Relaxed structures from a DFT study of As on Al's site in AlAs (F-43m)

They can include metastable forms and reference structures, such as a clean host or a free molecule. Learned potentials proposed many of the starting structures, and made any amorphous part.

A periodic cell (Al127As129), relaxed in HSE06:
256
Lattice="-11.3653 11.3653 11.3653 11.3653 -11.3653 11.3653 11.3653 11.3653 -11.3653" pbc="T T T"
Al 11.359 8.501 -8.501
Al 8.5 11.359 -8.5
As 7.103 7.103 -7.103
As 12.787 7.088 -7.088
As 9.943 9.944 -7.1
As 7.087 12.787 -7.088
Al 5.682 5.682 -5.682
Al 11.364 5.672 -5.672
Al 8.522 8.522 -5.679
Al 5.671 11.365 -5.672
As 7.105 4.263 -4.263
As 12.786 4.255 -4.255
As 4.262 7.105 -4.263
As 9.944 7.102 -4.261
As 7.102 9.945 -4.261
As 4.255 12.786 -4.255
Al 5.684 2.842 -2.842
Al 11.364 2.837 -2.837
Al 17.045 2.843 -2.843
Al 2.842 5.685 -2.842
Al 8.524 5.683 -2.84
Al 14.205 5.682 -2.84
Al 5.683 8.524 -2.84
Al 11.365 8.524 -2.841
Al 2.837 11.364 -2.837
Al 8.523 11.365 -2.841
Al 5.682 14.206 -2.84
Al 2.842 17.045 -2.843
As 1.501 1.501 -1.501
As 7.103 1.421 -1.421
As 12.786 1.419 -1.418
As 18.465 1.421 -1.421
As 4.277 4.277 -1.422
As 9.944 4.261 -1.42
As 15.626 4.263 -1.42
As 1.421 7.103 -1.421
As 7.11 7.11 -1.421
As 12.785 7.104 -1.421
As 4.261 9.944 -1.42
As 9.946 9.946 -1.421
As 1.418 12.787 -1.418
As 7.103 12.785 -1.421
As 4.263 15.626 -1.42
As 1.421 18.465 -1.421
As 0 0 0
Al 5.685 0 0
Al 11.365 0 0
Al 17.045 0 0
Al 8.523 2.841 0
Al 14.206 2.841 0
Al 2.864 2.865 0.007
Al 0 5.685 0
Al 5.693 5.693 0.001
Al 11.365 5.682 0
Al 2.841 8.524 0
Al 8.528 8.528 0.001
Al 0 11.365 0
Al 5.682 11.365 0
Al 2.841 14.207 0
Al 0 17.045 0
As 7.103 -1.421 1.421
As 12.786 -1.419 1.419
As 18.465 -1.422 1.422
As 4.265 1.421 1.422
As 9.943 1.418 1.419
As 15.627 1.421 1.421
As 1.421 4.265 1.422
As 7.104 4.263 1.421
As 12.786 4.261 1.42
As -1.422 7.103 1.421
As 4.263 7.104 1.421
As 9.945 7.104 1.421
As 1.418 9.943 1.419
As 7.103 9.945 1.421
As -1.419 12.787 1.419
As 4.261 12.786 1.42
As 1.421 15.627 1.421
As -1.422 18.465 1.422
As 1.502 -1.502 1.502
As -1.502 1.502 1.502
Al 5.684 -2.843 2.843
Al 11.364 -2.837 2.838
Al 17.045 -2.843 2.843
Al 8.523 0 2.842
Al 14.206 0 2.842
Al 5.685 2.843 2.843
Al 11.366 2.837 2.837
Al 17.045 2.842 2.843
Al -2.843 5.685 2.843
Al 2.842 5.686 2.843
Al 8.524 5.682 2.841
Al 14.205 5.683 2.841
Al 0 8.524 2.842
Al 5.682 8.525 2.841
Al 11.365 8.524 2.842
Al -2.838 11.364 2.837
Al 2.837 11.366 2.837
Al 8.523 11.365 2.842
Al -0.001 14.207 2.842
Al 5.683 14.206 2.841
Al -2.843 17.045 2.843
Al 2.842 17.045 2.843
Al 2.865 0.006 2.865
Al 0.005 2.865 2.865
As 7.105 -4.263 4.263
As 12.786 -4.255 4.255
As 4.277 -1.422 4.278
As 9.944 -1.42 4.262
As 15.626 -1.421 4.263
As 1.421 1.421 4.265
As 7.104 1.42 4.263
As 12.786 1.42 4.262
As -1.423 4.278 4.278
As 4.262 4.262 4.262
As 9.944 4.255 4.255
As 15.625 4.263 4.263
As -4.263 7.105 4.263
As 1.42 7.104 4.263
As 7.102 7.102 4.26
As 12.785 7.102 4.261
As -1.42 9.944 4.262
As 4.254 9.944 4.255
As 9.944 9.944 4.262
As -4.256 12.786 4.255
As 1.42 12.786 4.262
As 7.102 12.786 4.261
As -1.421 15.626 4.263
As 4.262 15.625 4.263
Al 5.682 -5.683 5.683
Al 11.364 -5.672 5.672
Al 2.842 -2.843 5.685
Al 8.524 -2.841 5.683
Al 14.205 -2.841 5.683
Al 0 0 5.686
Al 5.693 0 5.694
Al 11.365 0 5.683
Al -2.843 2.842 5.685
Al 2.842 2.843 5.686
Al 8.524 2.84 5.683
Al 14.205 2.84 5.683
Al -5.683 5.682 5.683
Al 0 5.693 5.694
Al 5.682 5.683 5.683
Al 11.365 5.672 5.672
Al -2.841 8.525 5.683
Al 2.84 8.525 5.683
Al 8.522 8.523 5.681
Al -5.672 11.365 5.672
Al 0 11.365 5.683
Al 5.671 11.365 5.672
Al -2.841 14.206 5.683
Al 2.84 14.206 5.683
As 7.103 -7.103 7.103
As 12.787 -7.088 7.088
As 4.262 -4.263 7.105
As 9.944 -4.261 7.102
As 1.421 -1.421 7.104
As 7.11 -1.421 7.111
As 12.785 -1.421 7.104
As -1.422 1.421 7.104
As 4.263 1.42 7.105
As 9.945 1.421 7.104
As -4.263 4.263 7.105
As 1.42 4.263 7.105
As 7.102 4.26 7.103
As 12.785 4.261 7.102
As -7.104 7.103 7.103
As -1.422 7.11 7.111
As 4.26 7.102 7.103
As 9.942 7.087 7.088
As -4.261 9.945 7.102
As 1.42 9.945 7.104
As 7.087 9.943 7.088
As -7.089 12.787 7.088
As -1.421 12.785 7.104
As 4.26 12.786 7.103
Al 11.358 -8.501 8.501
Al 8.522 -5.68 8.523
Al 5.682 -2.841 8.525
Al 11.365 -2.842 8.524
Al 2.841 0 8.524
Al 8.528 0.001 8.528
Al 0 2.841 8.524
Al 5.682 2.84 8.525
Al 11.365 2.841 8.524
Al -2.841 5.683 8.525
Al 2.84 5.682 8.525
Al 8.522 5.68 8.523
Al -5.68 8.522 8.523
Al 0 8.528 8.528
Al 5.68 8.523 8.523
Al 11.371 8.5 8.5
Al -8.501 11.358 8.501
Al -2.842 11.365 8.524
Al 2.841 11.365 8.524
Al 8.5 11.371 8.501
As 9.943 -7.1 9.944
As 7.102 -4.261 9.945
As 4.261 -1.42 9.945
As 9.946 -1.422 9.947
As 1.418 1.419 9.944
As 7.103 1.421 9.946
As -1.42 4.261 9.945
As 4.255 4.255 9.944
As 9.944 4.262 9.944
As -4.261 7.102 9.945
As 1.42 7.104 9.946
As 7.087 7.088 9.943
As -7.1 9.943 9.944
As -1.422 9.946 9.947
As 4.261 9.944 9.944
As 9.863 9.863 9.863
Al 8.5 -8.5 11.36
Al 5.671 -5.672 11.365
Al 2.837 -2.837 11.365
Al 8.523 -2.842 11.365
Al 0 0 11.365
Al 5.682 0 11.365
Al -2.838 2.837 11.365
Al 2.837 2.837 11.366
Al 8.523 2.841 11.366
Al -5.672 5.672 11.365
Al 0 5.682 11.365
Al 5.671 5.672 11.366
Al -8.501 8.5 11.359
Al -2.842 8.524 11.365
Al 2.841 8.524 11.366
Al 8.5 8.5 11.371
As 7.087 -7.088 12.788
As 4.254 -4.255 12.787
As 1.418 -1.419 12.787
As 7.103 -1.421 12.785
As -1.419 1.419 12.787
As 4.261 1.42 12.786
As -4.255 4.255 12.787
As 1.42 4.261 12.786
As 7.102 4.261 12.786
As -7.088 7.088 12.788
As -1.421 7.104 12.785
As 4.26 7.102 12.786
Al 5.682 -2.841 14.206
Al 2.841 0 14.207
Al -0.001 2.841 14.207
Al 5.683 2.84 14.206
Al -2.841 5.682 14.206
Al 2.84 5.683 14.206
As 4.263 -1.421 15.626
As 1.421 1.421 15.627
As -1.421 4.263 15.626
As 4.262 4.263 15.626
Al 2.842 -2.843 17.045
Al 0 0 17.045
Al -2.843 2.843 17.045
Al 2.842 2.842 17.046
As 1.421 -1.422 18.465
As -1.422 1.421 18.466

A periodic cell (Al127As129, charge +2), relaxed in DD-r2SCAN (12.1% exact exchange):
256
Lattice="-11.3351 11.3351 11.3351 11.3351 -11.3351 11.3351 11.3351 11.3351 -11.3351" pbc="T T T"
As 9.915 12.749 -9.916
Al 11.338 8.51 -8.499
Al 8.497 11.334 -8.497
As 12.751 7.09 -7.081
As 9.918 9.92 -7.084
As 7.077 12.752 -7.078
Al 8.506 8.499 -5.672
Al 5.665 11.328 -5.665
Al 8.498 14.164 -5.662
Al 5.659 16.995 -5.66
As 4.256 7.079 -4.256
As 9.918 7.078 -4.257
As 7.089 9.918 -4.254
As 12.751 4.254 -4.245
As 4.237 12.757 -4.238
As 7.081 15.583 -4.247
As 4.247 18.417 -4.247
Al 2.863 11.273 -2.863
Al 11.338 2.836 -2.825
Al 17.007 2.837 -2.828
Al 2.85 5.646 -2.85
Al 8.506 5.663 -2.836
Al 14.171 5.673 -2.828
Al 5.688 8.485 -2.85
Al 11.336 8.498 -2.837
Al 8.509 11.332 -2.835
Al 5.675 14.164 -2.828
Al 2.828 17.011 -2.828
As 7.084 1.417 -1.415
As 12.754 1.42 -1.413
As 18.419 1.415 -1.416
As 4.253 4.246 -1.417
As 9.918 4.251 -1.415
As 15.592 4.257 -1.416
As 1.42 7.059 -1.42
As 7.089 7.081 -1.417
As 12.75 7.085 -1.416
As 4.276 9.915 -1.42
As 9.921 9.916 -1.419
As 1.425 12.762 -1.426
As 7.093 12.753 -1.417
As 4.237 15.573 -1.421
As 1.417 18.429 -1.417
Al 2.863 8.472 -0.062
Al -0.001 0 0
Al 5.667 0 0
Al 11.334 0 0
Al 17.002 0 0
Al 2.835 2.825 -0.003
Al 8.497 2.838 -0.001
Al 14.172 2.838 0.001
Al 19.834 2.826 0.004
Al -0.001 5.64 0
Al 5.665 5.67 -0.007
Al 11.334 5.668 0
Al 8.509 8.5 -0.003
Al 14.16 8.5 0.004
As -0.001 11.335 0
Al 5.695 11.335 0
Al -0.001 17.031 0
Al 5.665 17.001 0.008
Al 2.863 14.199 0.063
As 1.419 -1.413 1.42
As 7.084 -1.416 1.415
As 18.419 -1.415 1.417
As 4.25 1.415 1.417
As 9.915 1.42 1.414
As 15.585 1.417 1.415
As 1.417 4.242 1.418
As 18.416 4.246 1.417
As 7.077 4.257 1.417
As 12.751 4.251 1.415
As -1.421 7.059 1.421
As 4.237 7.097 1.422
As 9.919 7.085 1.417
As 15.58 7.081 1.417
As 1.425 9.909 1.426
As 7.093 9.918 1.418
As 12.748 9.916 1.42
As -1.427 12.762 1.426
As 4.276 12.756 1.421
As 1.42 15.612 1.421
As -1.418 18.429 1.418
Al 5.672 -2.828 2.837
Al 2.837 0.001 2.838
Al 8.499 0.004 2.826
Al 14.17 -0.003 2.826
Al -0.004 2.826 2.836
Al 5.662 2.837 2.829
Al 11.331 2.836 2.826
Al 16.997 2.829 2.837
Al 2.828 5.66 2.829
Al 8.498 5.673 2.829
Al 14.163 5.663 2.837
Al 5.675 8.507 2.829
Al 11.333 8.498 2.838
Al 8.509 11.339 2.836
Al -2.829 17.011 2.829
Al -2.851 5.646 2.851
Al -0.063 8.472 2.864
Al -2.864 11.273 2.864
Al 2.863 11.398 2.864
Al 0.062 14.199 2.864
Al 5.688 14.186 2.851
Al 2.85 17.025 2.851
As 9.917 -1.417 4.242
As 15.588 -1.417 4.246
As 7.08 1.417 4.246
As 12.752 1.418 4.242
As 4.247 4.254 4.248
As 9.917 4.254 4.246
As 1.421 7.097 4.238
As 7.081 7.088 4.248
As 4.237 9.914 4.238
As -4.239 12.757 4.238
As -1.422 15.573 4.238
As -4.248 18.417 4.248
As 7.087 -4.247 4.254
As 4.256 -1.416 4.257
As 1.416 1.415 4.251
As -1.418 4.246 4.254
As 15.582 4.248 4.254
As -4.257 7.079 4.257
As 12.751 7.078 4.257
As -1.421 9.915 4.277
As 9.919 9.919 4.251
As 1.42 12.756 4.277
As 7.089 12.752 4.254
As 4.256 15.592 4.257
Al 14.185 -2.85 5.646
Al 11.334 0 5.64
Al 8.484 2.851 5.646
Al 5.674 -5.66 5.675
Al 11.342 -5.665 5.67
Al 2.836 -2.828 5.673
Al 8.506 -2.828 5.66
Al -0.001 0 5.668
Al 5.669 0.008 5.67
Al 2.828 2.837 5.663
Al 14.163 2.829 5.66
Al -0.008 5.67 5.666
Al 5.659 5.675 5.66
Al 11.327 5.666 5.67
Al -2.851 8.485 5.689
Al 2.828 8.507 5.676
Al 8.498 8.507 5.663
Al 14.163 8.499 5.673
Al -5.666 11.328 5.666
Al -0.001 11.335 5.696
Al 5.665 11.343 5.666
Al -2.829 14.164 5.676
Al 2.85 14.186 5.689
Al -5.661 16.995 5.66
Al 0.007 17.001 5.666
As 7.087 -7.081 7.088
As 4.253 -4.247 7.088
As 9.913 -4.238 7.097
As 1.414 -1.416 7.085
As 7.096 -1.421 7.097
As 12.755 -1.42 7.059
As -1.416 1.417 7.085
As 4.245 1.417 7.081
As 9.914 1.421 7.059
As 12.756 4.238 7.097
As 1.416 4.257 7.078
As 7.078 4.257 7.079
As -1.418 7.081 7.09
As 4.247 7.088 7.082
As 9.917 7.09 7.081
As -4.255 9.918 7.09
As 1.417 9.918 7.094
As 7.077 9.919 7.078
As -7.079 12.752 7.078
As -1.418 12.753 7.094
As 4.253 12.752 7.09
As -4.248 15.583 7.082
Al 8.506 -5.675 8.507
Al 11.397 -2.863 8.472
Al 5.659 -2.828 8.507
Al 2.825 0.004 8.5
Al 8.471 0.063 8.472
Al -0.002 2.838 8.498
Al 5.645 2.851 8.485
Al 11.272 2.864 8.472
Al -2.837 5.663 8.507
Al 2.828 5.673 8.499
Al 8.484 5.689 8.485
Al -5.673 8.499 8.507
Al -0.004 8.5 8.51
Al 5.662 8.507 8.499
Al 11.331 8.51 8.5
Al -8.498 11.334 8.498
Al -2.836 11.332 8.51
Al 2.835 11.339 8.51
Al 8.497 11.337 8.498
Al -5.663 14.164 8.499
As 9.917 -7.093 9.918
As 7.096 -4.238 9.914
As 4.241 -1.417 9.918
As 9.908 -1.426 9.909
As 1.413 1.42 9.916
As 7.058 1.421 9.915
As -1.416 4.251 9.919
As 4.245 4.254 9.918
As 9.914 4.277 9.915
As -4.258 7.078 9.919
As 1.416 7.085 9.92
As 7.08 7.09 9.918
As -7.085 9.92 9.919
As -1.42 9.916 9.922
As 4.25 9.919 9.92
As 9.915 9.922 9.916
As -9.917 12.749 9.916
Al 5.669 -5.665 11.343
Al -0.001 0 11.335
Al 5.639 0 11.335
Al -2.826 2.836 11.339
Al 2.825 2.836 11.332
Al 8.471 2.864 11.273
Al -0.001 5.668 11.335
Al 5.669 5.666 11.328
Al -8.5 8.51 11.339
Al -2.838 8.498 11.337
Al 2.837 8.498 11.334
Al 8.499 8.51 11.332
Al 8.471 -2.863 11.398
As 1.419 9.916 12.749
As 7.058 -1.42 12.756
As -1.414 1.42 12.755
As 4.241 1.418 12.753
As 7.096 4.238 12.757
As -4.246 4.254 12.752
As 1.414 4.251 12.752
As -7.082 7.09 12.752
As -1.417 7.085 12.751
As 4.256 7.078 12.752
Al 5.645 -2.85 14.186
Al 2.825 -0.003 14.171
Al 0 2.838 14.173
Al 5.659 2.829 14.164
Al -2.829 5.673 14.172
Al 2.836 5.663 14.164
Al 0.003 8.5 14.161
Al 5.672 8.499 14.164
As 4.245 -1.417 15.589
As 1.414 1.417 15.586
As 4.253 4.248 15.583
As -1.417 4.257 15.593
As 1.416 7.081 15.581
Al -0.001 0 17.003
Al -2.829 2.837 17.008
Al 2.836 2.829 16.998
As 1.416 -1.415 18.42
As -1.417 1.415 18.42
As 1.416 4.245 18.417
Al 0.003 2.826 19.835

A periodic cell (Al127As129, charge +1, net moment 1 μB), relaxed in DD-r2SCAN (12.1% exact exchange):
256
Lattice="-11.3351 11.3351 11.3351 11.3351 -11.3351 11.3351 11.3351 11.3351 -11.3351" pbc="T T T"
Al 11.301 8.474 -8.474
Al 8.474 11.302 -8.474
As 7.081 7.082 -7.082
As 12.755 7.082 -7.082
As 9.915 9.916 -7.07
As 7.082 12.756 -7.082
Al 5.663 5.664 -5.664
Al 11.331 5.663 -5.663
Al 8.492 8.493 -5.656
Al 5.663 11.332 -5.663
As 12.752 4.25 -4.25
As 4.25 12.752 -4.25
As 7.084 4.25 -4.25
As 4.249 7.084 -4.25
As 9.918 7.082 -4.247
As 7.082 9.918 -4.247
Al 5.673 2.832 -2.832
Al 11.334 2.834 -2.833
Al 16.99 2.842 -2.842
Al 2.832 5.673 -2.832
Al 8.5 5.665 -2.831
Al 14.165 5.67 -2.834
Al 5.665 8.501 -2.831
Al 11.333 8.5 -2.829
Al 2.833 11.334 -2.833
Al 8.5 11.334 -2.829
Al 5.669 14.166 -2.834
Al 2.842 16.991 -2.842
As 1.467 1.468 -1.468
As 7.088 1.417 -1.417
As 12.75 1.417 -1.417
As 18.405 1.419 -1.419
As 4.252 4.253 -1.42
As 9.918 4.251 -1.416
As 15.582 4.253 -1.417
As 1.417 7.089 -1.417
As 7.084 7.085 -1.417
As 12.751 7.085 -1.416
As 4.25 9.919 -1.416
As 9.917 9.918 -1.415
As 1.416 12.751 -1.417
As 7.084 12.752 -1.416
As 4.252 15.583 -1.417
As 1.419 18.406 -1.419
As -0.001 0 0
Al 5.682 0 0
Al 11.335 0 0
Al 16.987 0 0
Al 8.505 2.835 0.002
Al 14.164 2.835 -0.001
Al 2.86 2.861 0.033
Al -0.001 5.682 0
Al 5.671 5.672 0.004
Al 11.334 5.668 0
Al 2.834 8.506 0.002
Al 8.501 8.502 0.001
Al -0.001 11.335 0
Al 5.667 11.335 0
Al 2.834 14.165 -0.001
Al -0.001 16.988 0
As 7.088 -1.417 1.417
As 12.75 -1.417 1.417
As 18.405 -1.419 1.419
As 4.264 1.419 1.419
As 9.919 1.417 1.417
As 15.581 1.417 1.417
As 1.419 4.265 1.419
As 7.087 4.253 1.417
As 12.751 4.251 1.417
As -1.418 7.089 1.418
As 4.252 7.088 1.417
As 9.918 7.085 1.416
As 1.416 9.919 1.417
As 7.084 9.919 1.416
As -1.418 12.751 1.417
As 4.25 12.751 1.417
As 1.417 15.581 1.417
As -1.42 18.406 1.419
As 1.467 -1.468 1.468
As -1.469 1.468 1.468
Al 5.673 -2.832 2.832
Al 11.334 -2.834 2.834
Al 16.99 -2.842 2.843
Al 8.505 0.002 2.835
Al 14.164 -0.002 2.835
Al 5.679 2.843 2.843
Al 11.335 2.834 2.834
Al 16.996 2.832 2.832
Al -2.833 5.673 2.832
Al 2.842 5.679 2.843
Al 8.504 5.67 2.835
Al 14.169 5.665 2.831
Al 0.001 8.506 2.835
Al 5.669 8.504 2.835
Al 11.336 8.5 2.83
Al -2.834 11.334 2.834
Al 2.833 11.336 2.834
Al 8.5 11.337 2.83
Al -0.002 14.165 2.835
Al 5.665 14.169 2.831
Al -2.843 16.991 2.843
Al 2.832 16.997 2.832
Al 2.86 0.033 2.861
Al 0.033 2.861 2.861
As 7.084 -4.25 4.25
As 15.585 4.25 4.25
As -4.25 7.084 4.25
As 12.751 7.082 4.248
As 9.917 9.918 4.246
As 7.082 12.752 4.248
As 4.249 15.586 4.25
As 12.752 -4.25 4.25
As 4.252 -1.42 4.253
As 9.918 -1.417 4.251
As 15.582 -1.417 4.253
As 1.419 1.419 4.265
As 7.087 1.417 4.253
As 12.751 1.417 4.251
As -1.421 4.253 4.253
As 4.253 4.253 4.253
As 9.917 4.25 4.25
As 1.416 7.088 4.253
As 7.085 7.085 4.251
As -1.417 9.919 4.251
As 4.25 9.918 4.25
As -4.251 12.752 4.25
As 1.416 12.751 4.251
As -1.417 15.583 4.253
Al 5.663 -5.664 5.664
Al 11.331 -5.663 5.663
Al 2.832 -2.832 5.674
Al 8.5 -2.831 5.665
Al 14.165 -2.834 5.67
Al -0.001 0 5.683
Al 5.671 0.004 5.672
Al 11.335 0 5.668
Al -2.833 2.832 5.674
Al 2.842 2.842 5.68
Al 8.504 2.834 5.67
Al 14.169 2.831 5.666
Al -5.665 5.664 5.664
Al 0.003 5.672 5.672
Al 5.67 5.671 5.671
Al 11.338 5.663 5.663
Al -2.831 8.501 5.666
Al 2.834 8.504 5.67
Al 8.502 8.503 5.662
Al -5.664 11.332 5.663
Al -0.001 11.335 5.668
Al 5.663 11.339 5.663
Al -2.835 14.166 5.67
Al 2.83 14.169 5.665
As 7.081 -7.082 7.082
As 12.755 -7.082 7.082
As 4.249 -4.25 7.084
As 9.918 -4.247 7.083
As 1.417 -1.417 7.089
As 7.084 -1.417 7.085
As 12.751 -1.416 7.085
As -1.418 1.417 7.089
As 4.252 1.417 7.088
As 9.918 1.416 7.085
As -4.25 4.25 7.084
As 12.751 4.248 7.083
As 1.416 4.253 7.088
As 7.085 4.251 7.085
As -7.082 7.082 7.082
As -1.418 7.085 7.085
As 4.25 7.085 7.085
As 9.914 7.082 7.082
As -4.248 9.918 7.083
As 1.415 9.919 7.085
As 7.081 9.915 7.082
As -7.083 12.756 7.082
As -1.417 12.752 7.085
As 4.247 12.752 7.083
Al 11.301 -8.474 8.475
Al 8.492 -5.656 8.493
Al 5.665 -2.831 8.501
Al 11.333 -2.83 8.5
Al 2.834 0.002 8.506
Al 8.501 0.001 8.502
Al 0.001 2.835 8.506
Al 5.669 2.834 8.504
Al 11.336 2.83 8.5
Al -2.831 5.665 8.501
Al 2.834 5.67 8.504
Al 8.502 5.662 8.503
Al -5.656 8.493 8.493
Al 0 8.502 8.502
Al 5.661 8.503 8.503
Al 11.368 8.474 8.474
Al -8.475 11.302 8.475
Al -2.83 11.333 8.5
Al 2.829 11.337 8.5
Al 8.474 11.368 8.475
As 9.915 -7.071 9.916
As 7.082 -4.247 9.919
As 4.25 -1.417 9.919
As 9.917 -1.416 9.918
As 1.416 1.417 9.92
As 7.084 1.416 9.919
As 9.917 4.246 9.918
As -1.417 4.251 9.919
As 4.25 4.25 9.918
As -4.248 7.082 9.918
As 1.416 7.085 9.919
As 7.082 7.082 9.915
As -7.071 9.916 9.916
As -1.416 9.918 9.918
As 4.246 9.918 9.918
As 9.867 9.867 9.867
Al 8.474 -8.474 11.302
Al 5.663 -5.663 11.332
Al 2.833 -2.834 11.334
Al 8.5 -2.83 11.334
Al -0.001 0 11.335
Al 5.667 0 11.335
Al -2.834 2.834 11.334
Al 2.833 2.834 11.336
Al 8.5 2.83 11.337
Al -5.664 5.663 11.332
Al -0.001 5.668 11.335
Al 5.663 5.663 11.339
Al -8.475 8.474 11.302
Al -2.83 8.5 11.334
Al 2.829 8.5 11.337
Al 8.474 8.474 11.368
As 7.082 -7.082 12.756
As 4.25 -4.25 12.752
As 1.416 -1.417 12.751
As 7.084 -1.416 12.752
As -1.418 1.417 12.751
As 4.25 1.417 12.751
As 7.082 4.248 12.752
As -4.251 4.25 12.752
As 1.416 4.25 12.751
As -7.083 7.082 12.756
As -1.417 7.085 12.752
As 4.247 7.082 12.752
Al 5.669 -2.834 14.166
Al 2.834 -0.002 14.165
Al -0.002 2.835 14.165
Al 5.665 2.831 14.17
Al -2.835 5.67 14.166
Al 2.83 5.665 14.17
As 4.252 -1.417 15.583
As 1.417 1.417 15.581
As 4.249 4.25 15.586
As -1.417 4.253 15.583
Al 2.842 -2.842 16.991
Al -0.001 0 16.988
Al -2.843 2.842 16.991
Al 2.832 2.832 16.997
As 1.418 -1.419 18.406
As -1.42 1.419 18.406
